Relaxed structures from a DFT study of these cases:
- trimethylaluminium adsorbed on a full inhibitor layer of bis(dimethylamino)dimethylsilane (bound by SiMe2(NMe2)2 + H* → SiC4H12N* + C2H7N; 2.1 per nm²) on amorphous SiO2 with 4.1 OH per nm²
- the reaction O-H* + AlMe3 → O-AlMe2* + CH4 (AlMe3 = trimethylaluminium) at a full inhibitor layer of bis(dimethylamino)dimethylsilane (bound by SiMe2(NMe2)2 + H* → SiC4H12N* + C2H7N; 2.1 per nm²) on amorphous SiO2 with 4.1 OH per nm²
- the reaction O-[C4H12NSi]* + AlMe3 → O-AlMe2* + [C4H12NSi]Me (AlMe3 = trimethylaluminium) at a full inhibitor layer of bis(dimethylamino)dimethylsilane (bound by SiMe2(NMe2)2 + H* → SiC4H12N* + C2H7N; 2.1 per nm²) on amorphous SiO2 with 4.1 OH per nm²
- trimethylaluminium adsorbed on a full inhibitor layer of bis(dimethylamino)dimethylsilane (bound by SiMe2(NMe2)2 + H* → SiC4H12N* + C2H7N; 2.1 per nm²), less one molecule per cell, on amorphous SiO2 with 4.1 OH per nm²
- the reaction O-H* + AlMe3 → O-AlMe2* + CH4 (AlMe3 = trimethylaluminium) at a full inhibitor layer of bis(dimethylamino)dimethylsilane (bound by SiMe2(NMe2)2 + H* → SiC4H12N* + C2H7N; 2.1 per nm²), less one molecule per cell, on amorphous SiO2 with 4.1 OH per nm²
- the reaction O-[C4H12NSi]* + AlMe3 → O-AlMe2* + [C4H12NSi]Me (AlMe3 = trimethylaluminium) at a full inhibitor layer of bis(dimethylamino)dimethylsilane (bound by SiMe2(NMe2)2 + H* → SiC4H12N* + C2H7N; 2.1 per nm²), less one molecule per cell, on amorphous SiO2 with 4.1 OH per nm²

They can include metastable forms and reference structures, such as a clean host or a free molecule. Learned potentials proposed many of the starting structures, and made any amorphous part.

A slab (C8H34N2O60Si31), relaxed in r2SCAN+rVV10 with the first 34 atoms held:
135
Lattice="12.0481 0 0 -0.1842 12.0409 0 0 0 27.5" pbc="T T F"
H 6.495 8.504 6
H 1.397 2.37 6.221
H 5.891 4.253 6.189
H 11.44 11.547 6.235
O 0.269 11.591 6.618
O 0.771 2.226 6.933
O 8.161 3.645 7.092
H 10.633 4.226 7.212
Si 6.606 3.958 7.436
Si 6.571 8.685 7.449
Si 0.771 0.764 7.654
O 7.192 10.182 7.743
H 2.94 4.14 7.884
Si 9.444 3.98 8.027
O 5.941 2.668 8.148
O 7.549 7.546 8.092
O 5.076 8.57 8.086
O 2.237 0.405 8.21
O 6.488 5.182 8.481
O 9.145 0.083 8.704
O 11.695 0.874 8.784
O 9.067 5.368 8.81
O 3.884 10.753 8.875
O 9.703 2.679 8.951
Si 7.654 6.183 8.968
Si 7.948 10.878 9
Si 3.326 0.06 9.347
Si 10.2 1.178 9.301
Si 4.285 9.267 9.312
O 8.806 9.659 9.647
O 2.968 8.441 9.835
O 6.863 11.426 10.101
O 5.329 9.28 10.562
O 2.308 11.819 10.685
Si 3.014 4.291 9.332
O 2.997 5.885 9.481
O 4.473 1.164 9.662
Si 5.367 2.514 9.665
O 4.386 3.746 9.992
O 1.806 3.569 10.143
O 7.301 6.466 10.516
Si 2.846 7.025 10.584
O 6.555 2.629 10.78
O 10.348 1.088 10.901
Si 9.195 9.483 11.22
O 1.407 6.8 11.305
O 10.669 10.024 11.52
O 11.75 3.259 11.578
O 4.133 7.035 11.586
Si 1.322 3.301 11.669
O 9.008 7.969 11.724
Si 7.092 11.483 11.707
O 9.065 3.161 11.844
Si 10.484 2.324 11.938
Si 4.967 8.407 11.92
O 7.96 0.853 12.033
Si 7.602 2.419 12.001
Si 7.658 7.098 11.953
Si 2.008 0.276 12.143
O 8.16 10.351 12.108
O 1.976 1.912 12.223
O 0.325 11.8 12.371
O 6.403 7.977 12.519
O 1.757 4.571 12.618
O 5.845 11.32 12.717
Si 1.206 6.107 12.766
Si 11.417 10.596 12.836
O 3.979 9.254 12.87
O 7.957 5.966 13.04
O 2.754 11.612 13.268
O 10.747 1.794 13.423
O 11.767 6.056 13.41
O 0.238 9.331 13.354
O 7.075 2.777 13.484
H 9.227 3.914 13.665
O 1.973 7.174 13.742
O 10.37 11.234 13.917
Si 3.368 10.278 13.971
H 5.406 4.949 14.097
Si 1.157 8.463 14.372
H 7.963 10.333 14.429
Si 5.94 11.312 14.375
Si 10.289 0.701 14.538
H 4.487 3.502 14.517
O 9.26 4.316 14.543
Si 8.568 5.784 14.534
O 8.725 1.019 14.804
C 4.7 4.533 14.818
H 3.77 5.111 14.758
O 6.176 0.787 14.892
Si 7.358 1.896 14.865
H 0.726 2.787 14.886
Si 11.302 6.477 14.94
O 9.741 6.871 14.851
O 2.28 9.495 14.894
O 7.124 10.351 14.901
O 4.555 10.721 14.95
H 4.769 7.475 15.097
H 2.139 3.794 15.205
O 0.129 7.78 15.423
O 7.448 6.003 15.64
C 1.368 3.186 15.675
O 11.156 0.834 15.873
O 11.538 5.295 15.988
C 5.123 7.54 16.129
H 1.855 2.335 16.155
O 7.28 2.811 16.163
H 6.556 3.519 16.153
N 5.278 4.557 16.165
H 5.723 8.448 16.209
H 11.086 1.692 16.388
Si 6.11 6.04 16.574
H 4.322 2.818 16.84
Si 0.305 4.16 16.834
H 4.245 7.656 16.77
C 4.444 3.864 17.141
H 9.448 4.131 17.088
H 3.451 4.31 17.233
N 11.191 3.034 17.512
H 1.831 5.857 17.799
C 9.877 3.55 17.9
H 9.198 2.716 18.094
H 4.925 3.878 18.119
C 1.179 5.076 18.2
H 0.686 1.814 18.285
C 6.626 5.976 18.351
C 11.751 2.191 18.574
H 7.15 5.044 18.573
H 7.311 6.802 18.557
H 11.103 1.325 18.736
H 9.931 4.17 18.807
H 1.778 4.431 18.846
H 0.431 5.573 18.825
H 5.781 6.069 19.037
H 11.848 2.732 19.525

A slab (AlC11H43N2O60Si31), relaxed in r2SCAN+rVV10 with the first 34 atoms held:
148
Lattice="12.0481 0 0 -0.1842 12.0409 0 0 0 27.5" pbc="T T F"
H 6.495 8.504 6
H 1.397 2.37 6.221
H 5.891 4.253 6.189
H 11.44 11.547 6.235
O 0.269 11.591 6.618
O 0.771 2.226 6.933
O 8.161 3.645 7.092
H 10.633 4.226 7.212
Si 6.606 3.958 7.436
Si 6.571 8.685 7.449
Si 0.771 0.764 7.654
O 7.192 10.182 7.743
H 2.94 4.14 7.884
Si 9.444 3.98 8.027
O 5.941 2.668 8.148
O 7.549 7.546 8.092
O 5.076 8.57 8.086
O 2.237 0.405 8.21
O 6.488 5.182 8.481
O 9.145 0.083 8.704
O 11.695 0.874 8.784
O 9.067 5.368 8.81
O 3.884 10.753 8.875
O 9.703 2.679 8.951
Si 7.654 6.183 8.968
Si 7.948 10.878 9
Si 3.326 0.06 9.347
Si 10.2 1.178 9.301
Si 4.285 9.267 9.312
O 8.806 9.659 9.647
O 2.968 8.441 9.835
O 6.863 11.426 10.101
O 5.329 9.28 10.562
O 2.308 11.819 10.685
Si 3.017 4.297 9.335
O 3.031 5.892 9.465
O 4.477 1.16 9.663
Si 5.37 2.511 9.667
O 4.384 3.738 9.995
O 1.803 3.613 10.169
O 7.307 6.47 10.517
Si 2.861 7.022 10.577
O 6.557 2.627 10.786
O 10.332 1.075 10.904
Si 9.198 9.478 11.213
O 1.421 6.791 11.282
O 10.678 10.026 11.459
O 11.74 3.229 11.576
O 4.141 7.032 11.588
Si 1.308 3.315 11.687
O 9.012 7.97 11.735
Si 7.093 11.477 11.704
O 9.066 3.138 11.879
Si 4.969 8.406 11.92
O 7.948 0.847 12.046
Si 10.484 2.295 11.959
Si 7.592 2.413 12.018
Si 7.663 7.092 11.96
Si 2.008 0.297 12.136
O 8.164 10.348 12.107
O 1.996 1.933 12.225
O 0.308 11.855 12.331
O 6.408 7.979 12.521
O 1.678 4.583 12.662
Si 1.151 6.132 12.745
O 5.841 11.305 12.709
Si 11.427 10.618 12.762
O 3.961 9.254 12.854
O 7.967 5.953 13.037
O 0.308 9.387 13.247
O 11.672 6.193 13.289
O 2.734 11.618 13.269
O 10.765 1.768 13.447
O 7.049 2.765 13.499
H 9.267 3.887 13.641
O 1.921 7.175 13.746
O 10.349 11.206 13.839
Si 3.354 10.278 13.957
Si 1.132 8.5 14.324
H 7.906 10.227 14.317
H 5.065 4.539 14.38
Si 5.935 11.296 14.365
Si 10.268 0.652 14.517
O 9.263 4.265 14.53
Si 8.541 5.715 14.54
O 8.709 0.993 14.785
O 6.166 0.764 14.901
Si 7.346 1.88 14.875
Si 11.28 6.532 14.862
O 9.691 6.81 14.922
H 4.566 7.089 14.863
O 2.264 9.504 14.888
O 7.133 10.342 14.881
O 4.552 10.698 14.933
H 4.342 3.118 15.141
C 4.5 4.197 15.25
H 3.52 4.69 15.239
O 0.013 7.908 15.333
O 7.369 5.856 15.604
H 5.603 8.278 15.66
O 11.799 5.338 15.776
C 4.998 7.383 15.823
O 11.064 0.708 15.9
O 7.298 2.754 16.202
H 1.85 3.355 16.22
H 6.562 3.435 16.314
N 5.249 4.472 16.481
Si 6.043 6.033 16.541
H 4.173 7.656 16.486
H 0.36 2.51 16.601
H 10.4 9.474 16.607
H 2.084 0.35 16.702
H 3.851 0.508 16.69
H 8.855 10.249 16.88
C 1.074 3.243 16.982
H 10.132 3.188 17.088
C 3 0.131 17.252
Si 0.24 4.865 17.288
H 2.228 6.294 17.26
C 9.869 10.152 17.282
H 9.021 4.502 17.426
H 2.926 11.096 17.374
Al 10.738 11.885 17.386
H 4.395 2.867 17.524
C 4.574 3.938 17.662
H 3.607 4.417 17.849
H 1.535 2.832 17.882
C 9.818 3.888 17.864
C 1.387 6.175 17.95
H 0.891 7.145 18.02
H 2.957 0.611 18.229
N 10.935 4.698 18.326
C 6.575 6.389 18.279
H 7.202 7.285 18.281
H 9.795 9.661 18.256
H 5.203 4.063 18.543
H 9.379 3.314 18.69
H 7.163 5.572 18.702
H 9.808 6.434 18.823
H 1.792 5.923 18.933
H 5.723 6.577 18.937
C 11.623 0.671 18.994
H 11.56 1.761 18.971
H 0.632 0.419 19.125
C 10.515 5.715 19.268
H 11.371 6.271 19.649
H 11.099 0.313 19.884
H 10.011 5.251 20.124

A slab (AlC10H39N2O60Si31), relaxed in r2SCAN+rVV10 with the first 34 atoms held:
143
Lattice="12.0481 0 0 -0.1842 12.0409 0 0 0 27.5" pbc="T T F"
H 6.495 8.504 6
H 1.397 2.37 6.221
H 5.891 4.253 6.189
H 11.44 11.547 6.235
O 0.269 11.591 6.618
O 0.771 2.226 6.933
O 8.161 3.645 7.092
H 10.633 4.226 7.212
Si 6.606 3.958 7.436
Si 6.571 8.685 7.449
Si 0.771 0.764 7.654
O 7.192 10.182 7.743
H 2.94 4.14 7.884
Si 9.444 3.98 8.027
O 5.941 2.668 8.148
O 7.549 7.546 8.092
O 5.076 8.57 8.086
O 2.237 0.405 8.21
O 6.488 5.182 8.481
O 9.145 0.083 8.704
O 11.695 0.874 8.784
O 9.067 5.368 8.81
O 3.884 10.753 8.875
O 9.703 2.679 8.951
Si 7.654 6.183 8.968
Si 7.948 10.878 9
Si 3.326 0.06 9.347
Si 10.2 1.178 9.301
Si 4.285 9.267 9.312
O 8.806 9.659 9.647
O 2.968 8.441 9.835
O 6.863 11.426 10.101
O 5.329 9.28 10.562
O 2.308 11.819 10.685
Si 3.022 4.298 9.334
O 3.041 5.894 9.468
O 4.477 1.16 9.662
Si 5.372 2.509 9.669
O 4.387 3.737 9.995
O 1.805 3.616 10.164
O 7.312 6.464 10.52
Si 2.861 7.023 10.579
O 6.553 2.619 10.795
O 10.332 1.075 10.902
Si 9.196 9.474 11.211
O 1.417 6.79 11.277
O 10.679 10.02 11.446
O 11.738 3.238 11.56
O 4.137 7.039 11.596
Si 1.305 3.319 11.679
O 9.015 7.966 11.735
Si 7.093 11.477 11.707
Si 10.482 2.304 11.946
O 9.063 3.143 11.866
Si 4.971 8.411 11.924
Si 7.596 2.41 12.024
Si 7.667 7.088 11.964
Si 2.004 0.301 12.132
O 7.956 0.843 12.053
O 8.162 10.342 12.105
O 1.989 1.936 12.218
O 0.303 11.857 12.322
O 6.41 7.977 12.519
O 1.675 4.585 12.657
Si 1.15 6.133 12.74
Si 11.423 10.618 12.746
O 5.844 11.309 12.716
O 3.972 9.267 12.863
O 7.975 5.958 13.05
O 0.307 9.393 13.243
O 11.672 6.193 13.291
O 2.726 11.624 13.268
O 10.764 1.778 13.432
O 7.075 2.763 13.512
H 9.276 3.882 13.661
O 1.921 7.18 13.737
O 10.339 11.203 13.819
Si 3.356 10.29 13.96
Si 1.135 8.503 14.315
H 7.89 10.202 14.311
H 4.988 4.516 14.371
Si 5.94 11.301 14.374
Si 10.296 0.657 14.507
O 9.276 4.268 14.545
Si 8.545 5.714 14.555
H 4.577 7.029 14.738
O 8.754 1.014 14.83
O 6.205 0.764 14.913
Si 7.379 1.884 14.893
Si 11.29 6.53 14.866
O 9.7 6.803 14.943
O 2.259 9.513 14.884
O 7.125 10.327 14.882
O 4.542 10.732 14.942
H 4.343 3.073 15.157
C 4.459 4.158 15.256
H 3.458 4.609 15.265
O 0.015 7.917 15.327
H 5.572 8.251 15.543
O 7.37 5.853 15.617
C 4.973 7.352 15.704
O 11.194 0.671 15.825
O 11.839 5.343 15.778
O 7.309 2.773 16.21
H 6.567 3.445 16.303
H 4.122 7.629 16.331
H 1.769 3.269 16.537
N 5.222 4.471 16.468
Si 6.005 6.038 16.5
H 0.201 2.551 16.835
H 10.417 9.23 17.046
H 9.124 10.427 17.049
Al 11.443 11.54 17.009
H 2.04 0.186 17.081
C 0.923 3.267 17.229
Si 0.18 4.959 17.347
H 2.262 6.244 17.288
H 10.099 3.201 17.417
H 8.954 4.529 17.446
H 4.457 2.839 17.537
C 10.113 10.2 17.457
C 4.593 3.917 17.665
C 1.186 11.67 17.74
H 3.611 4.358 17.87
C 1.389 6.243 17.947
H 0.967 7.249 17.917
H 1.624 10.683 17.911
C 9.748 4.039 18.021
H 1.278 2.908 18.198
C 6.469 6.463 18.242
H 7.042 7.393 18.24
N 10.835 4.954 18.341
H 9.654 6.722 18.442
H 5.233 4.073 18.533
H 10.009 10.063 18.537
H 1.369 0.145 18.706
H 7.089 5.693 18.704
H 9.298 3.636 18.937
H 5.587 6.618 18.868
H 1.735 6.045 18.964
C 10.361 6.13 19.044
H 11.192 6.777 19.325
H 9.841 5.836 19.963

A slab (C8H34N2O60Si31), relaxed in r2SCAN+rVV10 with the first 34 atoms held:
135
Lattice="12.0481 0 0 -0.1842 12.0409 0 0 0 27.5" pbc="T T F"
H 6.495 8.504 6
H 1.397 2.37 6.221
H 5.891 4.253 6.189
H 11.44 11.547 6.235
O 0.269 11.591 6.618
O 0.771 2.226 6.933
O 8.161 3.645 7.092
H 10.633 4.226 7.212
Si 6.606 3.958 7.436
Si 6.571 8.685 7.449
Si 0.771 0.764 7.654
O 7.192 10.182 7.743
H 2.94 4.14 7.884
Si 9.444 3.98 8.027
O 5.941 2.668 8.148
O 7.549 7.546 8.092
O 5.076 8.57 8.086
O 2.237 0.405 8.21
O 6.488 5.182 8.481
O 9.145 0.083 8.704
O 11.695 0.874 8.784
O 9.067 5.368 8.81
O 3.884 10.753 8.875
O 9.703 2.679 8.951
Si 7.654 6.183 8.968
Si 7.948 10.878 9
Si 3.326 0.06 9.347
Si 10.2 1.178 9.301
Si 4.285 9.267 9.312
O 8.806 9.659 9.647
O 2.968 8.441 9.835
O 6.863 11.426 10.101
O 5.329 9.28 10.562
O 2.308 11.819 10.685
Si 3.018 4.295 9.33
O 3.01 5.89 9.471
O 4.473 1.164 9.662
Si 5.365 2.515 9.663
O 4.388 3.748 9.991
O 1.811 3.582 10.144
O 7.318 6.455 10.525
Si 2.847 7.024 10.578
O 6.557 2.634 10.772
O 10.342 1.075 10.899
Si 9.186 9.486 11.224
O 1.401 6.8 11.281
O 11.742 3.254 11.54
O 10.658 10.032 11.522
O 4.13 7.036 11.584
Si 1.312 3.306 11.663
O 9.008 7.972 11.736
Si 7.086 11.493 11.707
O 9.068 3.159 11.838
Si 10.489 2.318 11.923
Si 4.967 8.403 11.92
O 7.963 0.86 12.022
Si 7.601 2.424 11.992
Si 7.667 7.09 11.965
Si 2.004 0.28 12.141
O 8.143 10.351 12.109
O 1.97 1.917 12.217
O 0.315 11.814 12.357
O 6.403 7.964 12.518
O 1.702 4.579 12.623
Si 1.164 6.121 12.741
O 5.838 11.365 12.725
Si 11.412 10.611 12.832
O 3.992 9.257 12.877
O 7.968 5.972 13.07
O 11.703 6.119 13.344
O 2.738 11.603 13.268
O 10.769 1.803 13.409
O 0.239 9.355 13.352
O 7.063 2.787 13.472
H 9.305 3.863 13.571
O 1.933 7.172 13.731
H 5.015 5.634 13.789
O 10.368 11.248 13.915
Si 3.365 10.276 13.973
Si 1.136 8.466 14.37
H 7.984 10.421 14.422
Si 5.936 11.343 14.385
Si 10.297 0.719 14.527
O 9.31 4.215 14.471
Si 8.573 5.662 14.543
H 4.812 4.123 14.672
O 8.725 1.027 14.758
Si 7.363 1.91 14.846
C 4.738 5.209 14.758
O 6.184 0.81 14.938
H 0.987 2.631 14.883
H 3.695 5.48 14.934
Si 11.308 6.448 14.918
O 2.282 9.479 14.893
O 7.139 10.392 14.882
O 4.553 10.736 14.946
O 9.718 6.742 14.967
H 2.363 3.706 15.145
H 6.003 8.226 15.286
O 0.083 7.786 15.402
C 1.599 3.113 15.648
O 7.432 5.601 15.667
O 11.156 0.856 15.864
O 11.714 5.22 15.853
H 7.483 3.756 16.101
Si 5.829 5.907 16.084
H 2.107 2.32 16.203
O 7.264 2.816 16.162
C 5.671 7.743 16.207
H 11.17 1.732 16.355
H 4.631 8.03 16.382
Si 0.519 4.144 16.743
H 4.161 3.703 16.93
H 6.272 8.169 17.013
H 9.709 4.262 17.099
N 11.391 3.057 17.465
N 5.549 5.137 17.583
H 2.243 5.708 17.583
C 4.81 3.905 17.781
H 5.477 3.044 17.908
C 10.096 3.603 17.873
H 9.378 2.791 18.014
C 1.445 5.11 18.032
H 0.86 1.79 18.213
C 11.94 2.193 18.516
H 0.768 5.794 18.549
H 6.954 6.379 18.536
H 11.271 1.346 18.686
H 4.18 3.987 18.675
C 6.396 5.458 18.715
H 10.165 4.167 18.814
H 1.905 4.461 18.779
H 7.124 4.658 18.913
H 0.018 2.729 19.466
H 5.799 5.597 19.625

A slab (AlC11H43N2O60Si31), relaxed in r2SCAN+rVV10 with the first 34 atoms held:
148
Lattice="12.0481 0 0 -0.1842 12.0409 0 0 0 27.5" pbc="T T F"
H 6.495 8.504 6
H 1.397 2.37 6.221
H 5.891 4.253 6.189
H 11.44 11.547 6.235
O 0.269 11.591 6.618
O 0.771 2.226 6.933
O 8.161 3.645 7.092
H 10.633 4.226 7.212
Si 6.606 3.958 7.436
Si 6.571 8.685 7.449
Si 0.771 0.764 7.654
O 7.192 10.182 7.743
H 2.94 4.14 7.884
Si 9.444 3.98 8.027
O 5.941 2.668 8.148
O 7.549 7.546 8.092
O 5.076 8.57 8.086
O 2.237 0.405 8.21
O 6.488 5.182 8.481
O 9.145 0.083 8.704
O 11.695 0.874 8.784
O 9.067 5.368 8.81
O 3.884 10.753 8.875
O 9.703 2.679 8.951
Si 7.654 6.183 8.968
Si 7.948 10.878 9
Si 3.326 0.06 9.347
Si 10.2 1.178 9.301
Si 4.285 9.267 9.312
O 8.806 9.659 9.647
O 2.968 8.441 9.835
O 6.863 11.426 10.101
O 5.329 9.28 10.562
O 2.308 11.819 10.685
Si 3.019 4.299 9.34
O 2.993 5.892 9.499
O 4.474 1.167 9.664
Si 5.373 2.515 9.67
O 4.396 3.752 9.989
O 1.819 3.596 10.175
O 7.298 6.467 10.514
Si 2.844 7.033 10.602
O 6.561 2.63 10.793
O 10.354 1.068 10.898
Si 9.198 9.468 11.211
O 1.419 6.817 11.353
O 10.691 9.988 11.448
O 11.751 3.249 11.568
O 4.132 7.049 11.603
Si 1.318 3.316 11.694
O 9.008 7.957 11.733
Si 7.106 11.489 11.706
O 9.095 3.152 11.836
Si 10.505 2.297 11.939
Si 4.972 8.416 11.926
O 7.979 0.856 12.034
Si 7.627 2.424 12.003
Si 7.656 7.087 11.955
Si 2.013 0.293 12.139
O 8.165 10.344 12.096
O 1.982 1.925 12.231
O 0.329 11.809 12.343
O 6.41 7.98 12.518
O 1.697 4.583 12.671
O 5.864 11.353 12.729
Si 1.18 6.126 12.811
Si 11.417 10.593 12.759
O 3.996 9.272 12.883
O 7.924 5.932 13.03
O 0.268 9.344 13.281
O 2.768 11.639 13.263
O 10.78 1.769 13.42
O 11.716 6.13 13.422
O 7.141 2.79 13.501
H 9.439 3.911 13.613
H 5.033 5.552 13.726
O 1.926 7.188 13.813
O 10.309 11.195 13.783
Si 3.395 10.318 13.969
Si 1.158 8.534 14.352
H 8.011 10.384 14.395
Si 5.979 11.343 14.389
Si 10.342 0.635 14.512
O 9.441 4.33 14.483
Si 8.562 5.701 14.503
H 4.938 4.046 14.627
C 4.787 5.124 14.701
O 8.794 1.018 14.828
O 9.632 6.895 14.831
O 6.241 0.809 14.941
Si 7.43 1.901 14.87
H 3.725 5.31 14.878
Si 11.208 6.545 14.927
O 2.286 9.548 14.886
O 7.18 10.389 14.88
O 4.584 10.756 14.948
H 5.945 8.14 15.043
O 0.038 7.957 15.417
H 1.64 2.132 15.607
O 7.443 5.576 15.638
H 0.568 3.541 15.672
O 11.29 0.559 15.771
Si 5.83 5.909 16.021
C 5.721 7.752 16.038
H 2.258 3.708 16.13
H 7.533 3.764 16.112
O 7.316 2.822 16.176
C 1.397 3.037 16.169
O 11.656 5.689 16.189
H 4.726 8.096 16.321
H 11.31 1.156 16.628
H 6.445 8.216 16.709
H 4.59 3.469 16.825
H 2.828 6.238 16.92
H 10.588 3.65 16.973
Al 0.349 6.97 17.209
H 2.685 7.976 17.152
H 9.388 2.437 17.449
N 5.483 5.231 17.545
C 2.278 7.009 17.465
C 10.313 2.935 17.749
C 4.873 3.938 17.766
H 1.996 0.341 17.937
N 11.376 1.938 17.93
Si 0.98 2.594 17.929
H 10.148 7.857 18.063
H 5.559 3.252 18.279
H 3.166 1.571 18.394
H 3.972 4.042 18.386
C 2.128 1.253 18.526
H 2.538 6.902 18.522
C 11.156 7.771 18.479
H 6.322 6.849 18.593
H 10.049 0.52 18.719
H 10.114 3.489 18.676
H 0.196 4.761 18.847
C 5.886 5.867 18.782
H 11.472 8.776 18.776
H 11.754 0.182 19.031
C 11.011 0.975 18.97
C 1.002 4.063 19.09
H 1.944 4.61 19.054
H 6.629 5.264 19.321
H 5.024 6.006 19.448
H 11.073 7.186 19.401
H 1.99 1.004 19.579
H 10.914 1.446 19.957
H 0.843 3.741 20.123

A slab (AlC6H28NO60Si30), relaxed in r2SCAN+rVV10 with the first 34 atoms held:
126
Lattice="12.0481 0 0 -0.1842 12.0409 0 0 0 27.5" pbc="T T F"
H 6.495 8.504 6
H 1.397 2.37 6.221
H 5.891 4.253 6.189
H 11.44 11.547 6.235
O 0.269 11.591 6.618
O 0.771 2.226 6.933
O 8.161 3.645 7.092
H 10.633 4.226 7.212
Si 6.606 3.958 7.436
Si 6.571 8.685 7.449
Si 0.771 0.764 7.654
O 7.192 10.182 7.743
H 2.94 4.14 7.884
Si 9.444 3.98 8.027
O 5.941 2.668 8.148
O 7.549 7.546 8.092
O 5.076 8.57 8.086
O 2.237 0.405 8.21
O 6.488 5.182 8.481
O 9.145 0.083 8.704
O 11.695 0.874 8.784
O 9.067 5.368 8.81
O 3.884 10.753 8.875
O 9.703 2.679 8.951
Si 7.654 6.183 8.968
Si 7.948 10.878 9
Si 3.326 0.06 9.347
Si 10.2 1.178 9.301
Si 4.285 9.267 9.312
O 8.806 9.659 9.647
O 2.968 8.441 9.835
O 6.863 11.426 10.101
O 5.329 9.28 10.562
O 2.308 11.819 10.685
Si 3.018 4.298 9.336
O 2.993 5.891 9.49
O 4.472 1.167 9.663
Si 5.369 2.516 9.668
O 4.394 3.754 9.988
O 1.819 3.584 10.161
O 7.298 6.468 10.512
Si 2.845 7.03 10.595
O 6.553 2.631 10.792
O 10.347 1.07 10.897
Si 9.188 9.475 11.219
O 1.415 6.81 11.334
O 11.744 3.256 11.542
O 10.669 10.007 11.5
O 4.134 7.045 11.593
Si 1.313 3.308 11.678
O 9.002 7.962 11.733
Si 7.094 11.493 11.707
O 9.078 3.159 11.828
Si 10.493 2.315 11.918
Si 4.97 8.413 11.926
O 7.972 0.86 12.03
Si 7.613 2.426 12.004
Si 7.655 7.086 11.955
Si 2.009 0.282 12.141
O 8.157 10.353 12.106
O 1.965 1.915 12.225
O 0.326 11.795 12.351
O 6.409 7.977 12.518
O 1.696 4.573 12.652
O 5.851 11.36 12.728
Si 1.173 6.115 12.789
Si 11.424 10.587 12.805
O 3.991 9.265 12.882
O 7.932 5.93 13.024
O 0.246 9.326 13.327
O 2.752 11.618 13.266
O 10.774 1.785 13.399
O 11.704 6.117 13.381
O 7.122 2.789 13.501
H 9.383 3.906 13.582
H 5.023 5.576 13.582
O 1.924 7.167 13.794
O 10.374 11.216 13.887
Si 3.382 10.297 13.976
H 4.987 4.021 14.406
Si 1.151 8.492 14.376
H 7.97 10.343 14.365
Si 5.959 11.343 14.39
Si 10.316 0.683 14.496
O 9.4 4.296 14.466
C 4.784 5.086 14.529
Si 8.548 5.683 14.506
H 3.712 5.211 14.697
O 8.77 1.015 14.799
O 9.645 6.847 14.849
O 6.226 0.808 14.941
Si 7.407 1.907 14.876
Si 11.219 6.472 14.912
O 2.283 9.513 14.894
O 7.157 10.383 14.878
O 4.567 10.754 14.949
H 6.058 8.166 15.157
O 0.054 7.872 15.435
O 7.403 5.587 15.616
O 11.244 0.758 15.811
Si 5.757 5.843 15.917
C 5.564 7.679 15.999
H 4.507 7.951 15.981
O 11.689 5.552 16.114
O 7.336 2.803 16.194
H 7.483 3.759 16.152
H 11.208 1.558 16.34
H 4.156 3.566 16.572
H 2.821 6.204 16.727
H 5.996 8.109 16.905
Al 0.35 6.777 17.215
N 5.395 5.057 17.38
C 4.587 3.865 17.526
C 2.269 6.744 17.5
H 2.683 7.757 17.55
H 5.182 3.024 17.901
H 10.156 7.716 18.015
H 3.762 4.042 18.228
H 2.522 6.269 18.453
H 6.6 6.38 18.484
C 11.13 7.535 18.479
C 5.975 5.498 18.632
H 11.474 8.485 18.897
H 6.602 4.714 19.076
H 10.956 6.864 19.326
H 5.195 5.756 19.361
